Relaxed point defects in Ba2BiNbO6 (R-3)

Each is one defect in a periodic cell, named by the atoms that it adds and removes. Nearby atoms may have rearranged, and its site needn't be the most stable one. Unless it was free, the lattice is the bulk crystal's, which may come from another functional.

K in place of one Ba atom (Ba11Bi6KNb6O36, charge -1), loosely relaxed in r2SCAN:
60
Lattice="0 3.5191 9.8068 0 10.5574 0 -9.143 5.2787 0" pbc="T T T"
Bi -3.014 5.289 0.02
Bi -9.136 15.818 0.009
O -0.358 2.097 1.174
Ba -6.112 7.055 1.234
O -1.606 9.243 1.19
Ba -9.109 12.335 1.222
Ba -3.064 12.263 1.219
O -7.202 15.074 1.158
O -4.435 3.975 1.33
O -1.278 4.709 1.335
O -7.572 9.403 1.291
O -4.369 9.768 1.254
O -3.443 7.067 1.377
O -6.299 12.379 1.364
Nb -3.054 8.776 2.439
Nb -6.077 14.089 2.443
Nb -0.017 3.531 2.451
O -2.873 10.408 3.544
O -8.84 10.536 3.549
O -1.536 3.029 3.627
O -5.742 5.139 3.56
O -1.862 7.74 3.644
O -7.877 7.825 3.59
O -4.666 8.219 3.622
O -7.597 13.519 3.59
Ba -3.04 5.277 3.657
Ba -6.085 10.558 3.666
K -0.026 10.556 3.714
O -4.818 13.024 3.682
Bi -6.114 7.019 4.877
Bi -9.137 12.315 4.877
Bi -3.04 12.315 4.886
O -1.471 5.74 6.108
Ba -9.125 8.775 6.134
Ba -3.056 8.783 6.093
O -7.357 11.573 6.118
Ba -6.103 14.048 6.073
O -4.265 6.337 6.158
O -6.37 8.888 6.199
O -4.544 11.075 6.191
O -3.398 14.167 6.231
O -1.279 11.652 6.302
O -7.547 16.341 6.335
O -0.35 8.911 6.386
Nb -3.015 5.281 7.331
Nb -6.105 10.536 7.343
Nb -0.019 10.564 7.371
O -2.641 6.9 8.427
O -5.878 12.173 8.443
O -1.73 4.18 8.475
O -7.722 9.976 8.455
O -8.821 17.589 8.513
Ba -6.094 7.029 8.57
O -4.917 9.514 8.553
O -1.561 10.147 8.645
Ba -9.106 12.345 8.589
Ba -3.076 12.335 8.573
O -4.517 15.349 8.551
O -7.975 14.863 8.688
Bi -6.119 14.095 9.799

K in place of one Ba atom (Ba11Bi6KNb6O36, charge +1), loosely relaxed in r2SCAN:
60
Lattice="0 3.5191 9.8068 0 10.5574 0 -9.143 5.2787 0" pbc="T T T"
Bi -9.142 15.81 0.013
O -7.223 15.052 1.15
O -0.277 2.07 1.204
O -4.39 4.141 1.155
O -1.433 4.639 1.192
Ba -6.07 7.049 1.179
Ba -0.027 7.005 1.194
O -1.62 9.244 1.189
O -4.393 9.709 1.232
Ba -3.062 12.335 1.172
O -3.339 6.975 1.263
O -7.595 9.49 1.313
O -6.185 12.401 1.317
Nb -3.058 8.812 2.439
Nb -6.112 14.086 2.443
Nb -9.124 8.785 2.471
O -5.718 5.158 3.495
O -4.677 8.172 3.539
O -2.887 10.42 3.504
O -9.003 10.574 3.47
O -1.525 3.005 3.608
Ba -3.03 5.253 3.598
O -1.872 7.744 3.638
O -7.87 7.925 3.638
Ba -6.114 10.575 3.634
O -4.709 13.101 3.577
O -7.523 13.513 3.592
K -0.006 10.572 3.703
Bi -6.031 7.026 4.867
Bi -0.092 7.049 4.871
Bi -3.01 12.303 4.868
Ba -6.068 14.025 6.026
O -4.243 6.34 6.12
Ba -9.121 8.771 6.144
O -7.339 11.495 6.129
O -1.431 5.863 6.21
Ba -3.061 8.836 6.166
O -4.567 11.14 6.18
O -3.307 14.217 6.235
O -6.227 8.825 6.272
O -1.32 11.578 6.317
O -7.566 16.305 6.323
O -0.327 8.872 6.381
Nb -3.045 5.267 7.32
Nb -6.117 10.555 7.31
Nb -9.111 15.82 7.336
O -1.73 4.321 8.518
O -2.786 7.086 8.502
O -7.638 9.872 8.458
O -5.858 12.079 8.52
O -4.524 15.374 8.519
O -8.955 17.513 8.532
Ba -0.04 7.035 8.611
Ba -6.075 7.071 8.581
O -4.684 9.471 8.583
O -1.729 9.941 8.623
Ba -3.056 12.288 8.587
O -8.044 14.839 8.706
Bi -3.051 8.798 9.79
Bi -6.128 14.085 9.793

K in place of one Ba atom (Ba11Bi6KNb6O36, atomic moments summing to 0.9 μB), loosely relaxed in r2SCAN:
60
Lattice="0 3.5191 9.8068 0 10.5574 0 -9.143 5.2787 0" pbc="T T T"
Bi -3.017 5.288 0.034
O -7.194 15.022 1.131
O -0.311 2.106 1.18
Ba -6.122 7.072 1.231
O -1.636 9.257 1.178
O -7.558 9.468 1.24
O -4.441 9.727 1.199
Ba -3.062 12.239 1.183
Ba -9.07 12.324 1.215
O -6.218 12.342 1.315
O -4.411 3.986 1.359
O -1.287 4.709 1.35
O -3.442 7.057 1.385
Nb -3.043 8.753 2.436
Nb -6.06 14.09 2.442
Nb -0.03 3.541 2.459
O -5.8 5.149 3.54
O -2.969 10.422 3.494
O -8.836 10.553 3.542
O -7.607 13.466 3.537
O -1.501 3.036 3.641
O -1.858 7.779 3.643
O -7.824 7.885 3.564
O -4.652 8.19 3.632
Ba -6.077 10.539 3.642
Ba -3.051 5.285 3.653
K -0.023 10.568 3.7
O -4.821 13.04 3.699
Bi -6.114 7.015 4.871
Bi -9.09 12.32 4.861
Bi -3.065 12.304 4.883
O -1.513 5.732 6.117
Ba -9.111 8.766 6.128
Ba -3.057 8.766 6.08
O -7.352 11.571 6.104
Ba -6.101 14.064 6.097
O -4.296 6.291 6.174
O -6.321 8.898 6.238
O -4.525 11.108 6.235
O -3.395 14.127 6.242
O -1.271 11.619 6.299
O -7.552 16.354 6.319
O -0.321 8.897 6.414
Nb -3.002 5.247 7.319
Nb -6.114 10.538 7.342
Nb -0.018 10.578 7.359
O -7.734 9.999 8.446
O -5.941 12.266 8.449
O -1.736 4.162 8.472
O -2.729 6.832 8.476
O -8.795 17.587 8.504
Ba -6.061 7.013 8.568
O -4.929 9.606 8.61
Ba -3.077 12.312 8.57
Ba -9.123 12.363 8.608
O -4.584 15.224 8.552
O -1.471 10.124 8.692
O -7.84 14.854 8.668
Bi -6.103 14.08 9.795
Bi -9.125 19.333 9.802
